Relaxed surfaces of ZnV2O6 (Pbcn)

Miller indices refer to the conventional cell with roughly a = 13.5 Å, b = 5.6 Å, c = 4.8 Å. A slab's termination, or an adsorbate's site, needn't be the most stable one. Unless it was free, the lattice is the bulk crystal's, which may come from another functional.

A (010) slab (48 O, 16 V and 8 Zn atoms), relaxed in r2SCAN:
72
Lattice="4.7779 0 0 0 13.5147 0 0 0 24.6175" pbc="T T F"
O 0.734 4.769 6.515
O 1.655 8.746 6.515
O 4.504 1.122 7.368
O 2.955 3.33 7.381
O 4.212 10.185 7.381
O 2.662 12.392 7.368
V 1.532 4.331 7.805
V 0.857 9.184 7.805
Zn 1.194 0 8.03
V 3.759 2.142 8.415
V 3.408 11.372 8.415
O 2.055 5.75 8.668
Zn 3.583 6.757 8.697
O 0.334 7.765 8.668
O 0.481 3.307 8.809
O 1.908 10.208 8.809
O 2.268 1.329 8.957
O 0.121 12.186 8.957
O 4.605 1.306 10.058
O 2.562 12.209 10.058
O 4.377 5.584 10.232
O 2.79 7.931 10.232
O 2.858 3.363 10.268
O 4.309 10.152 10.268
Zn 1.194 6.757 10.456
V 1.262 2.214 10.553
V 1.127 11.3 10.553
Zn 3.583 0 11.226
V 3.6 4.551 11.306
V 3.566 8.964 11.306
O 1.965 1.134 11.611
O 0.498 3.41 11.584
O 1.891 10.105 11.584
O 0.424 12.38 11.611
O 2.164 5.442 11.721
O 0.225 8.073 11.721
O 4.553 5.442 12.897
O 2.614 8.073 12.897
O 4.353 1.134 13.007
O 2.887 3.41 13.033
O 4.28 10.105 13.033
O 2.813 12.38 13.007
V 1.211 4.551 13.312
V 1.177 8.964 13.312
Zn 1.194 0 13.392
V 3.651 2.214 14.065
V 3.516 11.3 14.065
Zn 3.583 6.757 14.161
O 0.469 3.363 14.35
O 1.92 10.152 14.35
O 1.988 5.584 14.386
O 0.401 7.931 14.386
O 2.216 1.306 14.559
O 0.173 12.209 14.559
O 4.657 1.329 15.661
O 2.51 12.186 15.661
O 2.87 3.307 15.809
O 4.297 10.208 15.809
O 4.444 5.75 15.95
Zn 1.194 6.757 15.92
O 2.723 7.765 15.95
V 1.37 2.142 16.202
V 1.019 11.372 16.202
Zn 3.583 0 16.588
V 3.921 4.331 16.813
V 3.246 9.184 16.813
O 2.116 1.122 17.249
O 0.566 3.33 17.236
O 1.823 10.185 17.236
O 0.273 12.392 17.249
O 3.123 4.769 18.103
O 4.044 8.746 18.103

A (010) slab with H added as an adsorbate (1 H, 96 O, 32 V and 16 Zn atoms, net moment 1 μB), relaxed in r2SCAN with the first 90 atoms held:
145
Lattice="9.5559 0 0 0 13.5147 0 0 0 24.6175" pbc="T T F"
O 0.734 4.769 5.265
O 5.512 4.769 5.265
O 1.655 8.746 5.265
O 6.433 8.746 5.265
O 4.504 1.122 6.118
O 9.282 1.122 6.118
O 2.955 3.33 6.131
O 7.733 3.33 6.131
O 4.212 10.185 6.131
O 8.99 10.185 6.131
O 2.662 12.392 6.118
O 7.44 12.392 6.118
V 1.532 4.331 6.555
V 6.31 4.331 6.555
V 0.857 9.184 6.555
V 5.635 9.184 6.555
Zn 1.194 0 6.78
Zn 5.972 0 6.78
V 3.759 2.142 7.165
V 8.536 2.142 7.165
V 3.408 11.372 7.165
V 8.186 11.372 7.165
O 2.055 5.75 7.418
O 6.833 5.75 7.418
Zn 3.583 6.757 7.447
Zn 8.361 6.757 7.447
O 0.334 7.765 7.418
O 5.112 7.765 7.418
O 0.481 3.307 7.559
O 5.259 3.307 7.559
O 1.908 10.208 7.559
O 6.686 10.208 7.559
O 2.268 1.329 7.707
O 7.045 1.329 7.707
O 0.121 12.186 7.707
O 4.899 12.186 7.707
O 4.605 1.306 8.808
O 9.382 1.306 8.808
O 2.562 12.209 8.808
O 7.34 12.209 8.808
O 2.858 3.363 9.018
O 7.636 3.363 9.018
O 4.377 5.584 8.982
O 9.155 5.584 8.982
O 2.79 7.931 8.982
O 7.568 7.931 8.982
O 4.309 10.152 9.018
O 9.087 10.152 9.018
Zn 1.194 6.757 9.206
Zn 5.972 6.757 9.206
V 1.262 2.214 9.303
V 6.04 2.214 9.303
V 1.127 11.3 9.303
V 5.904 11.3 9.303
Zn 3.583 0 9.976
Zn 8.361 0 9.976
V 3.6 4.551 10.056
V 8.378 4.551 10.056
V 3.566 8.964 10.056
V 8.344 8.964 10.056
O 0.498 3.41 10.334
O 5.276 3.41 10.334
O 1.891 10.105 10.334
O 6.669 10.105 10.334
O 1.965 1.134 10.361
O 6.742 1.134 10.361
O 0.424 12.38 10.361
O 5.202 12.38 10.361
O 2.164 5.442 10.471
O 6.942 5.442 10.471
O 0.225 8.073 10.471
O 5.003 8.073 10.471
O 4.553 5.442 11.647
O 9.331 5.442 11.647
O 2.614 8.073 11.647
O 7.392 8.073 11.647
O 4.353 1.134 11.757
O 9.131 1.134 11.757
O 2.887 3.41 11.783
O 7.665 3.41 11.783
O 4.28 10.105 11.783
O 9.058 10.105 11.783
O 2.813 12.38 11.757
O 7.591 12.38 11.757
Zn 1.194 0 12.142
Zn 5.972 0 12.142
V 1.211 4.551 12.062
V 5.989 4.551 12.062
V 1.177 8.964 12.062
V 5.955 8.964 12.062
V 3.651 2.201 12.82
V 8.398 2.203 12.813
V 3.511 11.297 12.813
V 8.289 11.297 12.815
Zn 3.591 6.763 12.912
Zn 8.363 6.756 12.93
O 5.252 3.368 13.099
O 1.985 5.59 13.117
O 6.764 5.588 13.136
O 0.399 7.937 13.136
O 5.183 7.935 13.141
O 1.919 10.155 13.101
O 6.699 10.154 13.098
O 0.476 3.36 13.164
O 2.246 1.269 13.329
O 6.975 1.301 13.299
O 0.168 12.214 13.313
O 4.944 12.213 13.309
O 9.396 1.326 14.395
O 4.651 1.354 14.405
O 2.5 12.202 14.419
O 7.272 12.199 14.409
O 7.619 3.308 14.546
O 2.844 3.37 14.532
O 4.284 10.219 14.559
O 9.063 10.226 14.562
O 9.227 5.749 14.688
O 4.443 5.768 14.706
Zn 1.189 6.759 14.682
Zn 5.986 6.754 14.683
O 2.713 7.771 14.696
O 7.503 7.777 14.709
V 1.258 2.286 14.787
V 6.14 2.174 14.959
V 1.01 11.399 14.954
V 5.777 11.396 14.953
Zn 3.552 0.047 15.333
Zn 8.333 0.003 15.353
V 8.667 4.346 15.581
V 3.9 4.352 15.559
V 3.227 9.196 15.558
V 8.008 9.206 15.567
O 6.88 1.141 16.002
O 5.309 3.335 15.999
O 1.806 10.198 15.984
O 6.581 10.205 15.987
O 0.263 12.421 16.007
O 5.027 12.418 15.995
O 2.151 1.195 16.079
O 0.469 3.35 16.083
O 3.092 4.788 16.846
O 7.815 4.834 16.825
O 4.018 8.763 16.855
O 8.8 8.783 16.865
H 2.038 1.434 17.006

A (010) slab with H added as an adsorbate (1 H, 96 O, 32 V and 16 Zn atoms), relaxed in r2SCAN with the first 90 atoms held:
145
Lattice="9.5559 0 0 0 13.5147 0 0 0 24.6175" pbc="T T F"
O 0.734 4.769 5.265
O 5.512 4.769 5.265
O 1.655 8.746 5.265
O 6.433 8.746 5.265
O 4.504 1.122 6.118
O 9.282 1.122 6.118
O 2.955 3.33 6.131
O 7.733 3.33 6.131
O 4.212 10.185 6.131
O 8.99 10.185 6.131
O 2.662 12.392 6.118
O 7.44 12.392 6.118
V 1.532 4.331 6.555
V 6.31 4.331 6.555
V 0.857 9.184 6.555
V 5.635 9.184 6.555
Zn 1.194 0 6.78
Zn 5.972 0 6.78
V 3.759 2.142 7.165
V 8.536 2.142 7.165
V 3.408 11.372 7.165
V 8.186 11.372 7.165
O 2.055 5.75 7.418
O 6.833 5.75 7.418
Zn 3.583 6.757 7.447
Zn 8.361 6.757 7.447
O 0.334 7.765 7.418
O 5.112 7.765 7.418
O 0.481 3.307 7.559
O 5.259 3.307 7.559
O 1.908 10.208 7.559
O 6.686 10.208 7.559
O 2.268 1.329 7.707
O 7.045 1.329 7.707
O 0.121 12.186 7.707
O 4.899 12.186 7.707
O 4.605 1.306 8.808
O 9.382 1.306 8.808
O 2.562 12.209 8.808
O 7.34 12.209 8.808
O 2.858 3.363 9.018
O 7.636 3.363 9.018
O 4.377 5.584 8.982
O 9.155 5.584 8.982
O 2.79 7.931 8.982
O 7.568 7.931 8.982
O 4.309 10.152 9.018
O 9.087 10.152 9.018
Zn 1.194 6.757 9.206
Zn 5.972 6.757 9.206
V 1.262 2.214 9.303
V 6.04 2.214 9.303
V 1.127 11.3 9.303
V 5.904 11.3 9.303
Zn 3.583 0 9.976
Zn 8.361 0 9.976
V 3.6 4.551 10.056
V 8.378 4.551 10.056
V 3.566 8.964 10.056
V 8.344 8.964 10.056
O 0.498 3.41 10.334
O 5.276 3.41 10.334
O 1.891 10.105 10.334
O 6.669 10.105 10.334
O 1.965 1.134 10.361
O 6.742 1.134 10.361
O 0.424 12.38 10.361
O 5.202 12.38 10.361
O 2.164 5.442 10.471
O 6.942 5.442 10.471
O 0.225 8.073 10.471
O 5.003 8.073 10.471
O 4.553 5.442 11.647
O 9.331 5.442 11.647
O 2.614 8.073 11.647
O 7.392 8.073 11.647
O 4.353 1.134 11.757
O 9.131 1.134 11.757
O 2.887 3.41 11.783
O 7.665 3.41 11.783
O 4.28 10.105 11.783
O 9.058 10.105 11.783
O 2.813 12.38 11.757
O 7.591 12.38 11.757
Zn 1.194 0 12.142
Zn 5.972 0 12.142
V 1.211 4.551 12.062
V 5.989 4.551 12.062
V 1.177 8.964 12.062
V 5.955 8.964 12.062
V 3.691 2.227 12.812
V 8.446 2.237 12.807
Zn 3.568 6.787 12.825
V 3.516 11.3 12.815
V 8.294 11.301 12.815
Zn 8.353 6.759 12.904
O 0.463 3.356 13.127
O 5.246 3.367 13.103
O 2.019 5.573 13.132
O 0.4 7.926 13.136
O 5.178 7.9 13.137
O 1.922 10.146 13.103
O 6.696 10.146 13.099
O 6.76 5.577 13.157
O 2.215 1.335 13.339
O 6.997 1.293 13.334
O 0.177 12.213 13.325
O 4.953 12.213 13.32
O 4.65 1.334 14.402
O 2.517 12.173 14.416
O 7.291 12.17 14.412
O 9.432 1.302 14.461
O 7.649 3.292 14.589
O 2.933 3.378 14.607
Zn 1.205 6.761 14.624
Zn 5.969 6.753 14.644
O 4.306 10.192 14.553
O 9.08 10.198 14.556
O 9.236 5.745 14.71
O 2.775 7.715 14.661
O 7.509 7.759 14.685
V 1.366 2.091 14.916
V 6.2 2.078 14.925
V 1.028 11.351 14.948
O 4.487 5.697 14.962
V 5.796 11.36 14.952
Zn 3.601 13.503 15.315
Zn 8.373 13.457 15.359
V 3.261 9.149 15.536
V 8.733 4.318 15.567
V 8.028 9.171 15.557
V 3.938 4.262 15.665
O 2.139 1.128 16
O 6.897 1.074 16.011
O 5.296 3.287 16.02
O 0.633 3.359 15.987
O 1.833 10.136 15.961
O 6.605 10.169 15.985
O 0.295 12.36 16.021
O 5.054 12.376 16.007
O 4.054 8.709 16.83
O 8.824 8.726 16.848
O 7.977 4.746 16.887
O 2.965 4.643 17.067
H 2.136 4.14 17.168

A (010) slab with H added as an adsorbate (1 H, 96 O, 32 V and 16 Zn atoms, net moment 1 μB), relaxed in r2SCAN with the first 90 atoms held:
145
Lattice="9.5559 0 0 0 13.5147 0 0 0 24.6175" pbc="T T F"
O 0.734 4.769 5.265
O 5.512 4.769 5.265
O 1.655 8.746 5.265
O 6.433 8.746 5.265
O 4.504 1.122 6.118
O 9.282 1.122 6.118
O 2.955 3.33 6.131
O 7.733 3.33 6.131
O 4.212 10.185 6.131
O 8.99 10.185 6.131
O 2.662 12.392 6.118
O 7.44 12.392 6.118
V 1.532 4.331 6.555
V 6.31 4.331 6.555
V 0.857 9.184 6.555
V 5.635 9.184 6.555
Zn 1.194 0 6.78
Zn 5.972 0 6.78
V 3.759 2.142 7.165
V 8.536 2.142 7.165
V 3.408 11.372 7.165
V 8.186 11.372 7.165
O 2.055 5.75 7.418
O 6.833 5.75 7.418
Zn 3.583 6.757 7.447
Zn 8.361 6.757 7.447
O 0.334 7.765 7.418
O 5.112 7.765 7.418
O 0.481 3.307 7.559
O 5.259 3.307 7.559
O 1.908 10.208 7.559
O 6.686 10.208 7.559
O 2.268 1.329 7.707
O 7.045 1.329 7.707
O 0.121 12.186 7.707
O 4.899 12.186 7.707
O 4.605 1.306 8.808
O 9.382 1.306 8.808
O 2.562 12.209 8.808
O 7.34 12.209 8.808
O 2.858 3.363 9.018
O 7.636 3.363 9.018
O 4.377 5.584 8.982
O 9.155 5.584 8.982
O 2.79 7.931 8.982
O 7.568 7.931 8.982
O 4.309 10.152 9.018
O 9.087 10.152 9.018
Zn 1.194 6.757 9.206
Zn 5.972 6.757 9.206
V 1.262 2.214 9.303
V 6.04 2.214 9.303
V 1.127 11.3 9.303
V 5.904 11.3 9.303
Zn 3.583 0 9.976
Zn 8.361 0 9.976
V 3.6 4.551 10.056
V 8.378 4.551 10.056
V 3.566 8.964 10.056
V 8.344 8.964 10.056
O 0.498 3.41 10.334
O 5.276 3.41 10.334
O 1.891 10.105 10.334
O 6.669 10.105 10.334
O 1.965 1.134 10.361
O 6.742 1.134 10.361
O 0.424 12.38 10.361
O 5.202 12.38 10.361
O 2.164 5.442 10.471
O 6.942 5.442 10.471
O 0.225 8.073 10.471
O 5.003 8.073 10.471
O 4.553 5.442 11.647
O 9.331 5.442 11.647
O 2.614 8.073 11.647
O 7.392 8.073 11.647
O 4.353 1.134 11.757
O 9.131 1.134 11.757
O 2.887 3.41 11.783
O 7.665 3.41 11.783
O 4.28 10.105 11.783
O 9.058 10.105 11.783
O 2.813 12.38 11.757
O 7.591 12.38 11.757
Zn 1.194 0 12.142
Zn 5.972 0 12.142
V 1.211 4.551 12.062
V 5.989 4.551 12.062
V 1.177 8.964 12.062
V 5.955 8.964 12.062
V 3.679 2.186 12.848
V 8.425 2.221 12.81
V 3.517 11.301 12.814
V 8.295 11.303 12.816
Zn 3.576 6.77 12.858
Zn 8.361 6.752 12.915
O 0.458 3.365 13.116
O 5.255 3.377 13.093
O 1.994 5.594 13.126
O 6.758 5.59 13.144
O 0.398 7.936 13.135
O 5.179 7.913 13.134
O 1.921 10.152 13.101
O 6.694 10.151 13.099
O 2.177 1.34 13.312
O 6.996 1.299 13.319
O 0.175 12.211 13.312
O 4.95 12.213 13.31
O 9.407 1.325 14.443
O 4.558 1.385 14.369
O 2.509 12.191 14.414
O 7.289 12.186 14.409
O 7.657 3.348 14.571
O 2.845 3.413 14.586
O 4.3 10.21 14.555
O 9.073 10.21 14.557
O 9.228 5.772 14.701
Zn 5.973 6.735 14.659
Zn 1.208 6.766 14.651
O 2.753 7.753 14.669
O 7.488 7.774 14.695
V 1.33 2.135 14.917
V 6.202 2.125 14.942
O 4.444 5.725 14.851
V 1.021 11.374 14.949
V 5.798 11.379 14.951
Zn 3.592 0.026 15.306
Zn 8.34 13.499 15.393
V 3.25 9.177 15.546
V 3.87 4.313 15.625
V 8.7 4.354 15.57
V 8.018 9.186 15.559
O 6.916 1.126 16.041
O 2.104 1.152 15.977
O 5.179 3.349 16.031
O 0.581 3.358 16.005
O 1.822 10.17 15.972
O 6.599 10.194 15.991
O 0.276 12.388 16.004
O 5.047 12.404 15.989
O 4.041 8.734 16.84
O 8.816 8.742 16.849
O 7.909 4.796 16.867
O 2.875 4.789 16.99
H 2.088 4.242 17.16

A (010) slab with H added as an adsorbate (1 H, 96 O, 32 V and 16 Zn atoms, net moment 1 μB), relaxed in r2SCAN with the first 90 atoms held:
145
Lattice="9.5559 0 0 0 13.5147 0 0 0 24.6175" pbc="T T F"
O 0.734 4.769 5.265
O 5.512 4.769 5.265
O 1.655 8.746 5.265
O 6.433 8.746 5.265
O 4.504 1.122 6.118
O 9.282 1.122 6.118
O 2.955 3.33 6.131
O 7.733 3.33 6.131
O 4.212 10.185 6.131
O 8.99 10.185 6.131
O 2.662 12.392 6.118
O 7.44 12.392 6.118
V 1.532 4.331 6.555
V 6.31 4.331 6.555
V 0.857 9.184 6.555
V 5.635 9.184 6.555
Zn 1.194 0 6.78
Zn 5.972 0 6.78
V 3.759 2.142 7.165
V 8.536 2.142 7.165
V 3.408 11.372 7.165
V 8.186 11.372 7.165
O 2.055 5.75 7.418
O 6.833 5.75 7.418
Zn 3.583 6.757 7.447
Zn 8.361 6.757 7.447
O 0.334 7.765 7.418
O 5.112 7.765 7.418
O 0.481 3.307 7.559
O 5.259 3.307 7.559
O 1.908 10.208 7.559
O 6.686 10.208 7.559
O 2.268 1.329 7.707
O 7.045 1.329 7.707
O 0.121 12.186 7.707
O 4.899 12.186 7.707
O 4.605 1.306 8.808
O 9.382 1.306 8.808
O 2.562 12.209 8.808
O 7.34 12.209 8.808
O 2.858 3.363 9.018
O 7.636 3.363 9.018
O 4.377 5.584 8.982
O 9.155 5.584 8.982
O 2.79 7.931 8.982
O 7.568 7.931 8.982
O 4.309 10.152 9.018
O 9.087 10.152 9.018
Zn 1.194 6.757 9.206
Zn 5.972 6.757 9.206
V 1.262 2.214 9.303
V 6.04 2.214 9.303
V 1.127 11.3 9.303
V 5.904 11.3 9.303
Zn 3.583 0 9.976
Zn 8.361 0 9.976
V 3.6 4.551 10.056
V 8.378 4.551 10.056
V 3.566 8.964 10.056
V 8.344 8.964 10.056
O 0.498 3.41 10.334
O 5.276 3.41 10.334
O 1.891 10.105 10.334
O 6.669 10.105 10.334
O 1.965 1.134 10.361
O 6.742 1.134 10.361
O 0.424 12.38 10.361
O 5.202 12.38 10.361
O 2.164 5.442 10.471
O 6.942 5.442 10.471
O 0.225 8.073 10.471
O 5.003 8.073 10.471
O 4.553 5.442 11.647
O 9.331 5.442 11.647
O 2.614 8.073 11.647
O 7.392 8.073 11.647
O 4.353 1.134 11.757
O 9.131 1.134 11.757
O 2.887 3.41 11.783
O 7.665 3.41 11.783
O 4.28 10.105 11.783
O 9.058 10.105 11.783
O 2.813 12.38 11.757
O 7.591 12.38 11.757
Zn 1.194 0 12.142
Zn 5.972 0 12.142
V 1.211 4.551 12.062
V 5.989 4.551 12.062
V 1.177 8.964 12.062
V 5.955 8.964 12.062
Zn 3.585 6.761 12.674
V 3.662 2.224 12.815
V 8.471 2.23 12.832
V 3.513 11.3 12.816
V 8.289 11.302 12.816
Zn 8.358 6.734 12.894
O 0.512 3.38 13.113
O 5.213 3.386 13.113
O 2.041 5.605 13.128
O 0.414 7.926 13.142
O 5.144 7.907 13.135
O 1.927 10.131 13.108
O 6.691 10.143 13.1
O 6.746 5.601 13.18
O 2.224 1.319 13.333
O 6.948 1.266 13.338
O 0.175 12.208 13.318
O 4.948 12.194 13.32
O 4.636 1.309 14.435
O 9.461 1.311 14.435
O 2.508 12.177 14.414
O 7.289 12.16 14.413
O 2.902 3.32 14.614
O 7.666 3.262 14.567
Zn 1.179 6.757 14.61
Zn 6.017 6.751 14.609
O 4.28 10.179 14.578
O 9.089 10.208 14.567
O 9.215 5.727 14.657
O 7.54 7.787 14.677
V 6.194 2.017 14.884
V 1.007 11.387 14.948
V 1.376 2.126 14.973
O 2.76 7.65 14.967
V 5.795 11.353 14.956
O 4.439 5.882 15.143
H 3.726 6.61 15.288
Zn 8.367 13.498 15.328
Zn 3.572 13.499 15.363
V 8.697 4.321 15.547
V 8.038 9.182 15.571
V 3.958 4.182 15.731
V 3.24 9.224 15.653
O 6.884 1.044 16.013
O 2.123 1.116 16.032
O 0.57 3.337 15.989
O 5.406 3.29 15.98
O 1.81 10.195 16.008
O 6.599 10.167 15.99
O 0.28 12.398 16.011
O 5.043 12.365 16.004
O 7.895 4.784 16.827
O 8.834 8.73 16.86
O 4.049 8.924 16.97
O 3.186 4.379 17.085

A (010) slab (96 O, 32 V and 16 Zn atoms), relaxed in HSE06+D4 with the first 90 atoms held:
144
Lattice="9.5559 0 0 0 13.5147 0 0 0 24.6175" pbc="T T F"
O 0.734 4.769 5.265
O 5.512 4.769 5.265
O 1.655 8.746 5.265
O 6.433 8.746 5.265
O 4.504 1.122 6.118
O 9.282 1.122 6.118
O 2.955 3.33 6.131
O 7.733 3.33 6.131
O 4.212 10.185 6.131
O 8.99 10.185 6.131
O 2.662 12.392 6.118
O 7.44 12.392 6.118
V 1.532 4.331 6.555
V 6.31 4.331 6.555
V 0.857 9.184 6.555
V 5.635 9.184 6.555
Zn 1.194 0 6.78
Zn 5.972 0 6.78
V 3.759 2.142 7.165
V 8.536 2.142 7.165
V 3.408 11.372 7.165
V 8.186 11.372 7.165
O 2.055 5.75 7.418
O 6.833 5.75 7.418
Zn 3.583 6.757 7.447
Zn 8.361 6.757 7.447
O 0.334 7.765 7.418
O 5.112 7.765 7.418
O 0.481 3.307 7.559
O 5.259 3.307 7.559
O 1.908 10.208 7.559
O 6.686 10.208 7.559
O 2.268 1.329 7.707
O 7.045 1.329 7.707
O 0.121 12.186 7.707
O 4.899 12.186 7.707
O 4.605 1.306 8.808
O 9.382 1.306 8.808
O 2.562 12.209 8.808
O 7.34 12.209 8.808
O 2.858 3.363 9.018
O 7.636 3.363 9.018
O 4.377 5.584 8.982
O 9.155 5.584 8.982
O 2.79 7.931 8.982
O 7.568 7.931 8.982
O 4.309 10.152 9.018
O 9.087 10.152 9.018
Zn 1.194 6.757 9.206
Zn 5.972 6.757 9.206
V 1.262 2.214 9.303
V 6.04 2.214 9.303
V 1.127 11.3 9.303
V 5.904 11.3 9.303
Zn 3.583 0 9.976
Zn 8.361 0 9.976
V 3.6 4.551 10.056
V 8.378 4.551 10.056
V 3.566 8.964 10.056
V 8.344 8.964 10.056
O 0.498 3.41 10.334
O 5.276 3.41 10.334
O 1.891 10.105 10.334
O 6.669 10.105 10.334
O 1.965 1.134 10.361
O 6.742 1.134 10.361
O 0.424 12.38 10.361
O 5.202 12.38 10.361
O 2.164 5.442 10.471
O 6.942 5.442 10.471
O 0.225 8.073 10.471
O 5.003 8.073 10.471
O 4.553 5.442 11.647
O 9.331 5.442 11.647
O 2.614 8.073 11.647
O 7.392 8.073 11.647
O 4.353 1.134 11.757
O 9.131 1.134 11.757
O 2.887 3.41 11.783
O 7.665 3.41 11.783
O 4.28 10.105 11.783
O 9.058 10.105 11.783
O 2.813 12.38 11.757
O 7.591 12.38 11.757
Zn 1.194 0 12.142
Zn 5.972 0 12.142
V 1.211 4.551 12.062
V 5.989 4.551 12.062
V 1.177 8.964 12.062
V 5.955 8.964 12.062
V 3.656 2.217 12.784
V 8.434 2.217 12.784
V 3.511 11.298 12.784
V 8.288 11.298 12.784
Zn 3.583 6.757 12.889
Zn 8.361 6.757 12.889
O 0.472 3.365 13.064
O 5.25 3.365 13.064
O 1.972 5.564 13.122
O 6.75 5.564 13.122
O 0.417 7.951 13.122
O 5.195 7.951 13.122
O 1.917 10.15 13.064
O 6.695 10.15 13.064
O 2.241 1.315 13.289
O 7.019 1.315 13.289
O 0.148 12.2 13.289
O 4.926 12.2 13.289
O 4.68 1.34 14.367
O 9.457 1.34 14.367
O 2.487 12.175 14.367
O 7.265 12.175 14.367
O 2.885 3.3 14.526
O 7.663 3.3 14.526
O 4.282 10.215 14.526
O 9.059 10.215 14.526
O 4.44 5.743 14.684
O 9.218 5.743 14.684
Zn 1.194 6.757 14.66
Zn 5.972 6.757 14.66
O 2.727 7.772 14.684
O 7.505 7.772 14.684
V 1.38 2.144 14.91
V 6.158 2.144 14.91
V 1.009 11.37 14.91
V 5.787 11.37 14.91
Zn 3.583 0 15.248
Zn 8.361 0 15.248
V 3.935 4.317 15.518
V 8.713 4.317 15.518
V 3.232 9.198 15.518
V 8.01 9.198 15.518
O 2.103 1.138 15.948
O 6.881 1.138 15.948
O 0.586 3.331 15.924
O 5.364 3.331 15.924
O 1.803 10.183 15.924
O 6.581 10.183 15.924
O 0.286 12.377 15.948
O 5.064 12.377 15.948
O 3.158 4.73 16.807
O 7.936 4.73 16.807
O 4.009 8.785 16.807
O 8.787 8.785 16.807

A (010) slab with H added as an adsorbate (1 H, 96 O, 32 V and 16 Zn atoms, net moment 1 μB), relaxed in HSE06+D4 with the first 90 atoms held:
145
Lattice="9.5559 0 0 0 13.5147 0 0 0 24.6175" pbc="T T F"
O 0.734 4.769 5.265
O 5.512 4.769 5.265
O 1.655 8.746 5.265
O 6.433 8.746 5.265
O 4.504 1.122 6.118
O 9.282 1.122 6.118
O 2.955 3.33 6.131
O 7.733 3.33 6.131
O 4.212 10.185 6.131
O 8.99 10.185 6.131
O 2.662 12.392 6.118
O 7.44 12.392 6.118
V 1.532 4.331 6.555
V 6.31 4.331 6.555
V 0.857 9.184 6.555
V 5.635 9.184 6.555
Zn 1.194 0 6.78
Zn 5.972 0 6.78
V 3.759 2.142 7.165
V 8.536 2.142 7.165
V 3.408 11.372 7.165
V 8.186 11.372 7.165
O 2.055 5.75 7.418
O 6.833 5.75 7.418
Zn 3.583 6.757 7.447
Zn 8.361 6.757 7.447
O 0.334 7.765 7.418
O 5.112 7.765 7.418
O 0.481 3.307 7.559
O 5.259 3.307 7.559
O 1.908 10.208 7.559
O 6.686 10.208 7.559
O 2.268 1.329 7.707
O 7.045 1.329 7.707
O 0.121 12.186 7.707
O 4.899 12.186 7.707
O 4.605 1.306 8.808
O 9.382 1.306 8.808
O 2.562 12.209 8.808
O 7.34 12.209 8.808
O 2.858 3.363 9.018
O 7.636 3.363 9.018
O 4.377 5.584 8.982
O 9.155 5.584 8.982
O 2.79 7.931 8.982
O 7.568 7.931 8.982
O 4.309 10.152 9.018
O 9.087 10.152 9.018
Zn 1.194 6.757 9.206
Zn 5.972 6.757 9.206
V 1.262 2.214 9.303
V 6.04 2.214 9.303
V 1.127 11.3 9.303
V 5.904 11.3 9.303
Zn 3.583 0 9.976
Zn 8.361 0 9.976
V 3.6 4.551 10.056
V 8.378 4.551 10.056
V 3.566 8.964 10.056
V 8.344 8.964 10.056
O 0.498 3.41 10.334
O 5.276 3.41 10.334
O 1.891 10.105 10.334
O 6.669 10.105 10.334
O 1.965 1.134 10.361
O 6.742 1.134 10.361
O 0.424 12.38 10.361
O 5.202 12.38 10.361
O 2.164 5.442 10.471
O 6.942 5.442 10.471
O 0.225 8.073 10.471
O 5.003 8.073 10.471
O 4.553 5.442 11.647
O 9.331 5.442 11.647
O 2.614 8.073 11.647
O 7.392 8.073 11.647
O 4.353 1.134 11.757
O 9.131 1.134 11.757
O 2.887 3.41 11.783
O 7.665 3.41 11.783
O 4.28 10.105 11.783
O 9.058 10.105 11.783
O 2.813 12.38 11.757
O 7.591 12.38 11.757
Zn 1.194 0 12.142
Zn 5.972 0 12.142
V 1.211 4.551 12.062
V 5.989 4.551 12.062
V 1.177 8.964 12.062
V 5.955 8.964 12.062
V 3.682 2.184 12.815
V 8.428 2.222 12.778
Zn 3.575 6.771 12.836
V 3.513 11.299 12.783
V 8.291 11.301 12.785
Zn 8.362 6.752 12.892
O 0.464 3.366 13.078
O 5.261 3.376 13.056
O 1.976 5.577 13.109
O 6.742 5.574 13.129
O 5.195 7.934 13.12
O 0.415 7.954 13.121
O 1.918 10.149 13.063
O 6.691 10.148 13.061
O 7.018 1.313 13.287
O 2.194 1.357 13.285
O 0.153 12.198 13.287
O 4.928 12.2 13.284
O 4.556 1.401 14.327
O 9.427 1.333 14.4
O 2.485 12.182 14.369
O 7.266 12.175 14.365
O 7.68 3.351 14.537
O 4.282 10.218 14.523
O 9.056 10.217 14.525
O 2.856 3.411 14.56
Zn 1.21 6.767 14.646
O 9.226 5.77 14.685
Zn 5.974 6.736 14.651
O 2.757 7.761 14.656
O 7.492 7.78 14.684
O 4.436 5.718 14.817
V 1.334 2.135 14.875
V 6.214 2.127 14.896
V 1.008 11.374 14.906
V 5.785 11.378 14.908
Zn 3.589 0.027 15.228
Zn 8.33 13.5 15.328
V 8.716 4.345 15.526
V 3.235 9.193 15.502
V 8.003 9.2 15.516
V 3.877 4.311 15.577
O 2.079 1.164 15.926
O 0.599 3.361 15.94
O 1.801 10.17 15.906
O 6.578 10.191 15.925
O 5.059 12.388 15.938
O 6.908 1.137 15.99
O 5.177 3.374 15.983
O 0.286 12.375 15.953
O 7.944 4.764 16.821
O 4.004 8.777 16.795
O 8.779 8.784 16.806
O 2.888 4.783 16.937
H 2.108 4.238 17.124
